Relaxed structures from a DFT study of interstitial O in amorphous In-Ga-Zn oxide (In:Ga:Zn = 4:2:3)

They can include metastable forms and reference structures, such as a clean host or a free molecule. Learned potentials proposed many of the starting structures, and made any amorphous part.

A periodic cell (Ga16In32O97Zn24, charge -2), relaxed in HSE06:
169
Lattice="12.9624 0 0 0 12.9624 0 0 0 12.9624" pbc="T T T"
O 2.384 10.045 0.233
In 1.116 5.635 0.29
Zn 4.619 4.227 0.491
Zn 1.545 11.836 0.53
Zn 2.696 1.654 0.647
Zn 5.037 11.779 0.746
O 9.532 12.239 0.732
Ga 9.618 1.094 0.893
In 6.455 1.722 0.861
O 12.701 12.003 0.911
O 9.706 5.074 1.005
O 12.905 4.074 1.205
O 7.604 7.577 1.184
O 12.51 9.039 1.235
O 3.12 12.713 1.156
In 9.745 7.271 1.341
O 4.043 7.363 1.304
In 7.508 9.638 1.306
In 11.058 10.774 1.348
O 11.261 1.682 1.415
Zn 5.907 6.685 1.427
O 6.264 3.64 1.499
Zn 3.485 9.227 1.706
O 1.107 1.808 1.763
O 5.267 10.078 1.812
Zn 11.226 4.731 2.017
O 9.6 9.358 2.037
O 5.651 0.148 2.07
O 8.262 1.28 2.184
O 1.162 6.374 2.167
O 3.735 4.391 2.392
In 12.646 0.29 2.571
O 11.191 6.749 2.749
In 3.091 6.4 2.911
Zn 7.357 12.632 2.933
Ga 0.411 3.184 2.958
In 0.074 7.956 2.983
O 2.234 8.756 3.136
O 6.087 5.95 3.236
O 7.565 10.718 3.163
O 11.165 11.926 3.188
In 3.376 12.698 3.164
Ga 6.286 4.123 3.251
O 11.808 4.04 3.733
Ga 3.427 3.197 3.778
O 1.354 12.138 3.838
Zn 9.111 9.586 3.937
Zn 8.646 1.927 3.991
In 5.721 10.18 4.004
O 12.942 1.691 4.13
O 7.849 3.72 4.095
O 1.73 3.855 4.118
O 3.236 1.418 4.289
Zn 1.739 10.217 4.346
O 12.645 9.469 4.386
O 3.936 11.144 4.367
O 5.158 3.233 4.487
Zn 11.198 5.815 4.483
Ga 6.643 7.055 4.577
O 8.253 7.943 4.633
O 5.241 8.241 4.567
O 7.404 0.487 4.774
O 2.914 6.355 4.946
O 12.891 6.69 5.039
In 11.72 11.284 5.053
Zn 11.582 2.57 5.202
In 1.337 0.612 5.512
O 9.729 2.234 5.549
O 9.795 10.537 5.459
In 5.807 1.573 5.582
In 1.244 5.214 5.605
Zn 8.156 11.763 5.832
O 9.91 5.57 5.861
In 3.588 8.069 5.916
O 6.456 10.868 5.855
In 8.239 4.234 6.029
O 12.362 12.947 6.133
O 6.963 6.082 6.153
O 1.833 9.266 6.167
In 12.849 8.388 6.284
Zn 4.243 11.427 6.355
O 12.56 3.733 6.569
In 8.941 7.369 6.569
O 2.434 12.175 6.813
O 4.964 0.267 6.899
O 2.003 1.908 7.022
O 6.977 2.647 6.985
O 12.342 10.342 7.03
O 10.865 7.985 7.091
O 4.335 9.614 7.15
Zn 10.96 4.522 7.333
O 9.16 12.335 7.369
In 9.029 1.61 7.489
O 1.877 4.776 7.505
O 4.309 6.829 7.515
Zn 6.401 9.899 7.55
O 8.394 9.238 7.607
In 10.311 10.11 7.672
Ga 0.953 3.18 7.812
O 9.219 3.765 7.813
In 1.319 10.788 7.836
Ga 6.272 6.449 7.919
Zn 3.327 0.81 7.962
Zn 11.827 12.881 7.993
O 0.264 7.655 8.278
O 8.189 6.519 8.476
O 10.748 1.409 8.581
O 5.682 4.802 8.596
Zn 6.045 12.899 8.577
In 3.549 5.234 8.66
O 6.185 8.164 8.695
Ga 6.389 3.086 8.789
Ga 11.464 7.3 8.842
O 10.983 5.509 8.985
In 4.148 8.591 9.011
O 7.791 0.682 9.083
O 5.752 11.064 9.082
O 0.396 12.266 9.093
O 5.261 1.715 9.206
O 10.823 11.505 9.213
Ga 9.08 12.253 9.332
O 0.368 2.609 9.421
O 2.258 9.684 9.416
Zn 8.839 4.878 9.458
In 8.251 8.451 9.586
O 10.377 8.673 9.612
O 3.156 0.266 9.843
O 3.195 3.598 9.803
O 7.739 3.157 10.035
O 3.099 6.893 10.005
Zn 11.436 2.188 10.12
In 1.141 7.848 10.172
In 1.233 0.866 10.332
O 8.311 10.784 10.271
Zn 11.874 5.167 10.705
O 12.17 7.136 10.71
Ga 8.058 1.555 10.923
In 12.226 11.649 10.941
In 6.246 10.353 11.012
O 9.323 0.16 11.06
In 4.657 1.049 11.098
O 4.374 9.102 11.122
In 3.017 10.832 11.106
Ga 2.18 3.864 11.22
O 8.669 5.351 11.347
O 7.191 8.427 11.307
O 12.937 9.527 11.306
O 12.25 0.85 11.358
O 0.67 4.883 11.383
Ga 11.123 8.714 11.383
O 11.096 3.555 11.582
O 1.377 12.011 11.555
O 4.72 11.849 11.792
O 6.604 0.975 11.903
O 1.639 2.245 12.009
O 10.687 10.568 12.044
Ga 9.001 11.514 12.01
Zn 7.463 6.683 12.053
In 3.875 7.061 12.055
O 1.674 7.529 12.309
Ga 9.446 4.11 12.427
O 9.994 7.806 12.408
O 3.024 4.973 12.547
O 5.627 5.977 12.556
O 8.799 2.355 12.657
O 7.313 10.973 12.765
O 4.396 2.217 12.878
In 12.593 2.348 12.891
Ga 0.833 9.081 12.93
